Relaxed surfaces of HfNa2Te3 (C2/m)

Miller indices refer to the conventional cell with roughly a = 7.3 Å, b = 12.7 Å, c = 7.8 Å, beta = 108.4°. A slab's termination, or an adsorbate's site, needn't be the most stable one. Unless it was free, the lattice is the bulk crystal's, which may come from another functional.

A (10-1) slab (6 Hf, 12 Na and 18 Te atoms), relaxed in r2SCAN+rVV10 with the first 12 atoms held:
36
Lattice="8.8378 0 0 0 12.8757 0 0 0 21.5135" pbc="T T F"
Te 8.773 2.315 10.579
Te 8.773 10.56 10.579
Te 4.005 6.438 10.716
Na 2.068 0 10.757
Na 6.487 0 10.757
Hf 2.068 4.254 10.757
Na 6.487 4.444 10.757
Te 0.131 6.438 10.797
Na 6.487 8.432 10.757
Hf 2.068 8.622 10.757
Te 4.2 2.315 10.934
Te 4.2 10.56 10.934
Te 1.782 0 7.237
Te 6.825 4.035 7.24
Te 6.825 8.841 7.24
Te 6.916 0 7.576
Na 4.452 1.98 7.561
Na 4.63 6.438 7.578
Na 8.831 6.438 7.603
Na 4.452 10.896 7.561
Hf 8.775 2.199 7.859
Te 2.155 4.058 7.856
Te 2.155 8.818 7.856
Hf 8.775 10.676 7.859
Hf 4.198 2.199 13.655
Te 1.981 4.058 13.658
Te 1.981 8.818 13.658
Hf 4.198 10.676 13.655
Te 6.057 0 13.937
Na 4.142 6.438 13.91
Na 8.344 6.438 13.935
Na 8.521 1.98 13.953
Na 8.521 10.896 13.953
Te 2.353 0 14.276
Te 6.148 4.035 14.274
Te 6.148 8.841 14.274

A (10-1) slab (6 Hf, 12 Na and 18 Te atoms), relaxed in r2SCAN+rVV10 with the first 22 atoms held:
36
Lattice="8.8378 0 0 0 12.8757 0 0 0 21.5135" pbc="T T F"
Te 1.782 0 5.987
Te 6.825 4.035 5.99
Te 6.825 8.841 5.99
Te 6.916 0 6.326
Na 4.452 1.98 6.311
Na 4.63 6.438 6.328
Na 4.452 10.896 6.311
Na 8.831 6.438 6.353
Hf 8.775 2.199 6.609
Te 2.155 4.058 6.606
Te 2.155 8.818 6.606
Hf 8.775 10.676 6.609
Te 8.773 2.315 9.329
Te 8.773 10.56 9.329
Na 2.068 0 9.507
Na 6.487 0 9.507
Hf 2.068 4.254 9.507
Na 6.487 4.444 9.507
Te 0.131 6.438 9.547
Te 4.005 6.438 9.466
Na 6.487 8.432 9.507
Hf 2.068 8.622 9.507
Te 4.225 2.263 9.416
Te 4.225 10.613 9.416
Hf 4.276 2.179 12.154
Hf 4.276 10.697 12.154
Te 2.077 4.022 12.378
Te 2.077 8.854 12.378
Te 6.11 0 12.622
Na 8.587 1.965 12.602
Na 4.216 6.438 12.616
Na 8.37 6.438 12.628
Na 8.587 10.91 12.602
Te 2.423 0 12.817
Te 6.217 4.02 12.822
Te 6.217 8.856 12.822

A (10-1) slab with CO added as an adsorbate (1 C, 6 Hf, 12 Na, 1 O and 18 Te atoms), relaxed in r2SCAN+rVV10 with the first 22 atoms held:
38
Lattice="8.8378 0 0 0 12.8757 0 0 0 21.5135" pbc="T T F"
Te 1.782 0 5.987
Te 6.825 4.035 5.99
Te 6.825 8.841 5.99
Te 6.916 0 6.326
Na 4.452 1.98 6.311
Na 4.63 6.438 6.328
Na 4.452 10.896 6.311
Na 8.831 6.438 6.353
Hf 8.775 2.199 6.609
Te 2.155 4.058 6.606
Te 2.155 8.818 6.606
Hf 8.775 10.676 6.609
Te 8.773 2.315 9.329
Te 8.773 10.56 9.329
Na 2.068 0 9.507
Na 6.487 0 9.507
Hf 2.068 4.254 9.507
Na 6.487 4.444 9.507
Te 0.131 6.438 9.547
Te 4.005 6.438 9.466
Na 6.487 8.432 9.507
Hf 2.068 8.622 9.507
Te 4.23 2.261 9.421
Te 4.203 10.617 9.41
Hf 4.257 2.172 12.158
Hf 4.297 10.639 12.212
Te 2.072 4.017 12.384
Te 2.065 8.813 12.402
Na 8.573 1.958 12.61
Na 4.219 6.415 12.61
Na 8.412 6.371 12.637
Na 8.59 10.906 12.581
Te 2.373 0.019 12.732
Te 6.076 12.861 12.707
Te 6.217 3.999 12.822
Te 6.276 8.792 12.781
C 4.048 10.732 14.489
O 3.935 10.753 15.618

A (10-1) slab with CO added as an adsorbate (1 C, 6 Hf, 12 Na, 1 O and 18 Te atoms), relaxed in r2SCAN+rVV10 with the first 22 atoms held:
38
Lattice="8.8378 0 0 0 12.8757 0 0 0 21.5135" pbc="T T F"
Te 1.782 0 5.987
Te 6.825 4.035 5.99
Te 6.825 8.841 5.99
Te 6.916 0 6.326
Na 4.452 1.98 6.311
Na 4.63 6.438 6.328
Na 4.452 10.896 6.311
Na 8.831 6.438 6.353
Hf 8.775 2.199 6.609
Te 2.155 4.058 6.606
Te 2.155 8.818 6.606
Hf 8.775 10.676 6.609
Te 8.773 2.315 9.329
Te 8.773 10.56 9.329
Na 2.068 0 9.507
Na 6.487 0 9.507
Hf 2.068 4.254 9.507
Na 6.487 4.444 9.507
Te 0.131 6.438 9.547
Te 4.005 6.438 9.466
Na 6.487 8.432 9.507
Hf 2.068 8.622 9.507
Te 4.225 2.263 9.417
Te 4.224 10.612 9.416
Hf 4.268 2.166 12.156
Hf 4.268 10.696 12.155
Te 2.072 4.01 12.376
Te 2.071 8.851 12.376
Na 8.574 1.965 12.602
Na 4.205 6.433 12.608
Na 8.454 6.434 12.628
Na 8.576 10.899 12.603
Te 6.107 12.869 12.625
Te 6.2 4.013 12.836
Te 6.201 8.851 12.836
Te 2.413 12.868 12.82
C 7.988 6.444 15.165
O 7.604 6.45 16.222
